Relaxed structures from a DFT study of interstitial O near the interface of amorphous Al2O3 on amorphous InGaZnO4

They can include metastable forms and reference structures, such as a clean host or a free molecule. Learned potentials proposed many of the starting structures, and made any amorphous part.

A periodic cell (Al104Ga40In40O317Zn40, charge +1, net moment 1 μB), relaxed in HSE06:
541
Lattice="11 11 0 -11 11 0 0 0 25.6374" pbc="T T T"
O -3.425 9.469 0.219
O 7.574 9.461 0.216
O 0.264 9.909 0.23
O 0.259 20.908 0.227
Ga -2.698 3.754 0.304
Ga -2.691 14.757 0.296
In 2.586 3.95 0.496
In 2.586 14.954 0.481
O -5.305 7.202 0.638
O 5.698 7.192 0.643
Zn 6.915 11.227 0.641
Zn -4.082 11.234 0.659
Zn 3.541 11.545 0.659
Zn -7.46 11.554 0.668
In -1.594 9.074 1.041
In -1.595 20.073 1.038
Ga -5.312 5.317 1.054
O -2.014 5.326 1.078
In -0.043 6.131 1.147
In -7.426 7.521 1.059
In 3.578 7.516 1.06
O 1.392 7.71 1.119
Ga -5.314 16.307 1.071
O -2.019 16.33 1.077
In -0.045 17.133 1.139
O 1.389 18.713 1.11
O -5.161 14.228 1.176
O 5.84 14.222 1.161
O 3.834 5.397 1.294
O 3.837 16.399 1.278
O -1.916 2.682 1.61
Zn -0.006 2.888 1.618
O -7.663 9.828 1.598
O 3.344 9.809 1.579
O 3.064 13.209 1.627
O -1.912 13.681 1.6
Zn -0.003 13.887 1.608
O 0.394 0.957 1.725
O 0.397 11.957 1.719
O -7.936 13.209 1.652
Zn -9.54 9.647 1.814
Zn 1.465 9.646 1.815
O 0.925 4.475 2.19
O 0.927 15.473 2.175
O -5.175 11.298 2.338
O 5.827 11.284 2.323
O -1.34 7.535 2.514
O -2.197 10.569 2.469
O 8.812 10.566 2.473
O -1.334 18.538 2.51
Ga -5.189 13.12 2.574
Ga 5.817 13.107 2.553
O -4.62 5.569 2.842
Zn -2.556 5.804 2.926
O -4.625 16.564 2.862
Zn -2.556 16.808 2.928
O -6.717 7.706 3.064
O 4.292 7.699 3.074
Ga -0.63 11.289 3.07
Ga 10.375 11.289 3.082
Ga -8.151 13.019 3.45
Ga 2.854 13.015 3.423
Zn -2.139 2.86 3.515
O 0.413 9.721 3.483
In -6.743 9.882 3.481
In 4.279 9.876 3.455
Zn -2.139 13.857 3.503
O 0.422 20.729 3.489
O 1.061 6.704 3.724
O 1.073 17.712 3.707
O -3.835 13.075 3.829
O 7.165 13.063 3.81
Ga -0.252 7.976 3.943
O -6.395 13.675 3.896
O 4.609 13.662 3.87
Zn 4.997 15.671 3.948
Ga -0.239 18.979 3.934
Ga 1.355 4.864 3.98
Zn -6.003 15.682 3.99
Ga 1.362 15.868 3.957
In -3.634 10.912 4.11
In 7.382 10.908 4.107
O 2.921 11.345 4.126
O -8.087 11.361 4.185
O -1.672 15.547 4.24
O -1.691 4.552 4.26
Zn 2.876 7.118 4.256
In -4.994 7.329 4.263
In 6.014 7.328 4.285
Zn 2.89 18.11 4.269
O 1.639 3.006 4.366
O -4.979 9.384 4.404
O 6.029 9.386 4.408
O 1.657 14.001 4.358
O -0.88 1.451 4.487
O -0.874 12.458 4.466
O 3.217 5.185 4.602
O 3.222 16.174 4.553
O -3.112 6.906 4.977
Zn 1.618 10.18 5.016
O -3.098 17.893 4.972
O -8.032 8.826 5.13
O 2.972 8.823 5.132
Zn -9.402 10.166 5.057
O -2.258 10.082 5.473
O 8.749 10.063 5.473
Ga -5.278 13.421 5.503
Ga 5.722 13.407 5.484
O -4.816 15.224 5.545
O 6.162 15.219 5.513
Zn 0.162 2.939 5.685
O -0.385 8.119 5.738
Zn 0.147 13.961 5.664
O -0.353 19.137 5.729
O 0.866 4.908 5.915
In -2.77 5.017 5.933
O -4.457 11.869 5.926
O 6.606 11.889 5.931
O 0.882 15.909 5.882
In -2.721 16 5.931
O -5.946 6.844 6.107
O 5.079 6.83 6.139
In 2.806 4.092 6.432
In 2.809 15.023 6.357
In -2.366 8.239 6.53
In -1.229 11.549 6.452
In 9.774 11.517 6.468
In -2.339 19.218 6.521
O 4.164 13.309 6.58
O -6.833 13.4 6.627
Zn 0.248 6.541 6.712
O 0.822 10.743 6.705
Zn 0.324 17.563 6.688
O -10.189 10.731 6.755
In -7.122 8.306 6.929
In 3.866 8.277 6.93
O -1.251 13.607 7.016
O -1.217 2.574 7.065
Zn 2.765 11.927 7.101
Zn -8.216 11.95 7.099
O 1.542 2.551 7.208
O 1.52 13.522 7.176
Zn -5.375 5.382 7.346
O -6.838 10.404 7.298
O 4.174 10.371 7.292
O -1.566 17.313 7.297
O -1.644 6.317 7.354
Zn -5.295 16.393 7.377
O 1.712 7.692 7.599
In 6.381 10.809 7.638
O 1.739 18.711 7.623
O 7.061 8.809 7.742
In -4.615 10.831 7.667
O -3.56 4.388 7.757
O -3.935 8.827 7.784
O -3.515 15.468 7.787
Ga 0.808 9.314 7.885
O 3.998 15.477 8.001
Ga 0.815 20.312 7.968
O 4.023 4.562 8.104
O -2.548 11.436 8.118
O 8.459 11.403 8.14
In 8.098 13.53 8.49
In -2.874 13.579 8.504
O -0.867 9.068 8.645
Ga -6.563 13.702 8.577
Ga 4.431 13.697 8.552
O -4.882 12.916 8.663
O 6.096 12.851 8.654
In 0.232 3.005 8.796
In 0.29 14.01 8.803
O -0.84 20.069 8.763
Zn -2.49 5.51 8.988
O -6.772 8.326 9.017
O 4.212 8.293 9.025
Zn -2.29 16.543 8.959
O 3.359 12.134 9.11
O -7.642 12.161 9.107
O -5.061 6.092 9.232
Ga -7.089 10.215 9.199
Ga 3.902 10.19 9.178
O 5.958 6.093 9.342
O 1.977 9.75 9.328
O -8.995 9.769 9.371
O -0.013 1.128 9.631
O -1.575 3.799 9.647
Zn 2.161 7.624 9.569
In -4.679 8.126 9.608
In 6.333 8.141 9.582
O -0.002 12.093 9.555
O -1.502 14.806 9.611
Zn 2.259 18.588 9.584
O 5.725 10.331 9.786
O -5.271 10.391 9.779
In -1.606 10.912 9.938
O 1.614 3.896 10.048
In 9.414 10.883 9.965
O 1.692 14.888 10.026
Ga -1.048 7.905 10.132
Zn -9.294 11.522 10.131
Zn 1.696 11.497 10.148
O -2.665 18.094 10.142
Ga 4.514 5.293 10.155
O -2.702 7.06 10.204
Ga 4.717 16.278 10.327
Ga -0.994 18.934 10.341
O 0.414 6.879 10.385
O -6.523 14.43 10.374
O 4.536 14.421 10.359
O 0.504 17.921 10.42
Zn 6.166 12.191 10.542
Zn -4.808 12.246 10.553
O -2.862 12.492 10.559
O 8.115 12.468 10.578
O 3.097 6.416 10.712
O 3.261 17.433 10.75
Ga 2.864 3.035 11.196
Ga 2.893 14.019 11.198
O -1.266 9.372 11.292
O -1.144 20.453 11.426
In 1.127 5.29 11.6
In 1.208 16.323 11.609
Zn -3.807 16.917 11.562
In -1.865 2.869 11.682
O -8.748 12.407 11.723
O 2.197 12.412 11.725
In -1.759 13.81 11.724
O 3.352 9.334 11.837
O -7.534 9.382 11.814
O 5.263 5.845 11.919
Ga -6.699 7.509 11.942
Ga 4.165 7.474 11.928
O -5.041 8.472 11.935
O -5.513 5.91 11.989
Zn -3.457 6.291 11.968
O 5.86 8.412 12
O -5.695 12.222 12.23
O 5.258 12.204 12.212
O -0.067 14.741 12.273
O -2.993 15.378 12.302
O -0.025 3.372 12.356
O -2.791 4.568 12.428
Zn -5.91 10.329 12.366
Zn 4.924 10.336 12.395
O 2.877 15.272 12.507
O 2.737 4.235 12.562
O -2.448 18.044 12.726
O 10.2 11.794 12.818
O -0.853 12.093 12.801
Ga 0.933 1.462 12.967
Ga -1.209 8.934 13.085
Ga 0.97 12.267 13.081
O -2.687 7.744 13.218
Ga -0.452 20.898 13.157
Ga -8.57 9.102 13.318
Ga 2.269 9.085 13.347
Zn 4.303 4.87 13.421
O 0.533 8.242 13.397
Zn 4.384 15.914 13.435
O 0.683 19.366 13.418
O 3.261 7.328 13.497
O 3.408 18.389 13.514
O -2.696 19.023 13.538
O 0.372 5.562 13.557
O 0.657 16.645 13.646
Ga -5.053 13.045 13.704
Ga 5.949 13.016 13.672
O 7.821 13.159 13.682
Ga -4.289 8.432 13.777
Ga 6.462 8.442 13.791
O -9.602 10.732 13.82
O -3.213 13.183 13.842
O 1.536 10.733 13.929
O 5.912 14.822 13.981
O -5.147 14.852 14.016
Al -3.248 15.065 14.028
Al 0.037 3.939 14.141
Al -3.241 4.056 14.056
O -4.735 10.177 14.074
O 6.132 10.206 14.091
Al 0.079 15.038 14.06
O 1.035 13.566 14.323
O 0.97 2.466 14.431
Al 0.589 6.917 14.594
O -1.507 9.928 14.576
Al 0.655 18.043 14.616
O 9.555 10.052 14.698
In -1.693 12.055 14.796
O -1.556 14.882 14.816
O -1.595 3.696 14.893
In 9.264 12.141 14.893
O -3.513 5.568 15.049
O -3.543 16.599 15.008
O 3.081 9.191 15.115
O -7.859 9.292 15.089
O -5.223 7.612 15.243
Al -7.32 7.529 15.337
Al 3.605 7.466 15.331
O 5.682 7.586 15.254
O 4.153 16.707 15.348
O 4.113 5.667 15.357
O -5.689 12.441 15.374
O 5.304 12.48 15.362
O -0.811 7.219 15.597
Al -9.099 10.437 15.602
O -0.793 18.228 15.587
O 1.935 6.703 15.658
Al 1.947 10.425 15.681
Al -4.81 10.929 15.673
Al 6.123 10.943 15.698
O 2 17.812 15.705
Al -5.152 5.703 15.84
O 3.076 14.429 15.845
Al -5.178 16.658 15.821
O 3.065 3.379 15.867
Al -1.161 8.963 16.027
Al -2.354 17.48 16.043
Al -1.161 19.95 16.045
Al 1.412 2.507 16.15
O 0.647 4.263 16.055
Al 2.448 5.026 16.099
Al -2.372 6.495 16.089
Al 1.413 13.541 16.076
O 0.67 15.285 16.092
Al 2.448 16.081 16.071
O -3.172 11.301 16.229
O 7.754 11.356 16.233
O -8.777 11.962 16.319
O 2.241 12.006 16.305
O 8.188 8.237 16.359
O -2.792 8.258 16.383
O 0.45 9.664 16.389
O -0.473 12.892 16.416
Al -6.402 13.74 16.428
Al 4.592 13.781 16.422
O 0.505 20.605 16.37
O -0.471 1.871 16.554
Al -1.176 14.586 16.643
Al -1.187 3.568 16.724
O 5.511 9.728 16.806
O -5.457 9.754 16.803
O -5.249 15.08 16.778
O 5.761 15.108 16.775
Al -4.468 8.233 16.946
Al 6.517 8.205 16.943
O -2.062 5.138 17.212
O -2.918 13.802 17.235
O -2.082 16.141 17.189
O 3.9 7.641 17.292
O -7.03 7.678 17.288
O 8.077 13.805 17.288
O -4.311 6.394 17.367
O -4.359 17.378 17.357
Al -3.715 4.325 17.64
Al -3.714 15.309 17.624
O -8.256 10.158 17.746
O 2.713 10.159 17.677
Al 4.162 9.283 17.848
Al -3.097 12.15 17.777
Al 7.871 12.148 17.809
O 2.514 16.236 17.844
O 2.484 5.209 17.863
Al -6.792 9.318 17.862
O -6.709 12.908 17.936
O 4.294 12.938 17.928
O 1.545 2.578 18.074
Al 0.965 9.583 18.102
Al 2.626 12.057 18.14
O 1.533 13.587 18.055
Al 1.003 20.573 18.088
Al -8.367 12.024 18.164
Al 2.745 17.888 18.338
Al 2.71 6.862 18.368
O -0.669 3.521 18.53
O -0.682 14.517 18.484
Al -0.125 1.778 18.637
O 1.365 7.947 18.577
O -0.802 9.099 18.61
Al 1.15 15.319 18.618
O 1.379 18.941 18.581
O -0.804 20.09 18.558
Al 1.147 4.298 18.687
O -4.262 8.496 18.726
O 6.723 8.478 18.718
O -4.508 11.538 18.659
O 6.46 11.519 18.657
Al -0.109 12.804 18.658
O -10.139 11.202 18.829
O 0.874 11.217 18.834
O -1.666 11.82 18.751
O 9.307 11.802 18.765
O 0.122 5.749 18.938
O 0.109 16.749 18.89
Al -3.803 17.765 19.145
Al -1.542 5.055 19.24
Al -3.792 6.788 19.163
Al -1.545 16.047 19.21
O -3.534 4.747 19.345
O -2.056 6.835 19.339
Al -0.308 7.445 19.305
O -3.54 15.739 19.33
O -2.065 17.829 19.324
Al -0.31 18.437 19.276
Al -5.885 12.504 19.483
Al 5.103 12.504 19.477
O -6.44 9.348 19.645
O 4.533 9.333 19.629
Al -1.52 10.319 19.669
Al 9.478 10.288 19.654
Al -4.618 9.972 19.807
Al 6.365 9.953 19.796
O -7.665 11.885 19.905
O 3.335 11.878 19.878
O 3.481 17.741 19.941
O 3.457 6.722 19.961
O 1.882 15.253 20.328
O 0.449 1.915 20.444
O 1.887 4.234 20.367
O -5.042 6.39 20.362
O 5.945 6.38 20.353
O 0.453 12.927 20.449
O -3.007 10.184 20.517
O 7.985 10.155 20.497
O -5.022 13.804 20.46
O 5.982 13.799 20.454
Al -6.145 7.768 20.747
Al 4.841 7.757 20.742
Al -10.035 11.2 20.718
Al 0.97 11.209 20.725
Al -4.853 15.62 20.796
Al 6.151 15.623 20.797
O -8.945 9.759 20.852
O 2.053 9.76 20.853
Al 3.745 10.463 20.944
O 5.557 11.347 20.884
O -5.431 11.355 20.89
O -1.233 15.704 20.939
O -1.238 4.709 20.962
O 0.098 7.48 21.03
Al -7.253 10.461 20.954
Al 2.953 16.481 21.047
O 0.094 18.477 21.004
Al 2.949 5.47 21.085
O -0.564 10.395 21.098
O -0.566 21.376 21.085
Al 1.296 2.987 21.489
O -4.79 8.785 21.461
O 6.189 8.783 21.451
Al 1.308 14.015 21.466
O 4.376 15.575 21.636
O 4.376 4.569 21.657
Al 0.054 5.779 21.825
Al 1.655 8.176 21.783
Al -4.403 12.664 21.818
Al 6.593 12.658 21.814
Al 0.055 16.782 21.801
Al 1.652 19.174 21.766
O 3.607 8.247 22.003
O -7.384 8.258 21.999
Al -3.405 9.625 22.142
Al 7.585 9.614 22.128
O 1.826 17.291 22.136
O 1.821 6.283 22.165
O -2.742 13.349 22.247
O -3.819 4.854 22.311
O 8.255 13.345 22.25
O -3.817 15.854 22.305
Al -2.137 4.196 22.403
Al -2.132 15.202 22.388
O -10.01 11.474 22.532
O 0.996 11.479 22.535
O -8.314 13.451 22.515
O 2.693 13.459 22.493
O 0.439 3.977 22.64
O 0.451 14.992 22.627
O -7.14 10.933 22.76
O 3.856 10.932 22.752
Al -0.394 10.249 22.877
Al -6.859 14.356 22.924
Al 4.145 14.366 22.909
Al -0.401 21.241 22.869
O -1.939 9.08 22.992
O 9.051 9.075 22.983
O -4.004 11.112 23.011
O 6.987 11.103 22.996
O -1.214 5.935 23.102
O -5.396 13.383 23.132
O 5.604 13.389 23.123
O -1.216 16.937 23.079
O 0.765 8.867 23.279
Al -8.541 11.846 23.307
Al 2.465 11.859 23.301
O 0.759 19.859 23.269
O -5.966 6.466 23.599
O 5.035 6.46 23.603
Al -6.852 7.931 23.627
Al 4.146 7.921 23.629
Al -4.422 5.769 23.71
Al 5.345 10.838 23.717
Al -5.65 10.851 23.727
Al -4.423 16.759 23.711
Al -1.717 7.465 23.76
Al -1.72 18.46 23.75
Al -2.305 12.724 23.863
Al 8.696 12.723 23.864
O -1.69 3.539 24.201
O -3.416 7.171 24.186
O -5.635 9.144 24.238
O 5.364 9.134 24.237
O -1.011 11.534 24.18
O 9.986 11.528 24.177
O -1.684 14.544 24.192
O -3.416 18.161 24.185
Al 0.098 3.925 24.329
Al 0.103 14.928 24.315
O -6.937 14.474 24.689
O 4.063 14.477 24.674
O 2.83 8.053 24.762
O 2.831 19.064 24.759
Al 1.042 8.397 25.009
O -8.866 11.528 24.964
O 2.138 11.53 24.957
Al -5.283 13.647 25.025
Al 5.712 13.641 25.014
Al 1.04 19.398 25.002
O -4.304 4.623 25.103
O -4.308 15.613 25.103
O 1.003 5.12 25.224
O -0.729 7.662 25.224
Al -4.446 8.227 25.182
Al 6.554 8.215 25.181
O -5.805 11.814 25.226
O 5.192 11.808 25.211
O -3.498 12.964 25.176
O 7.499 12.957 25.173
O 1.001 16.127 25.212
O -0.732 18.66 25.215
O 0.568 2.563 25.333
O 0.576 13.567 25.322
Al 0.427 0.739 25.492
Al 0.432 11.741 25.487
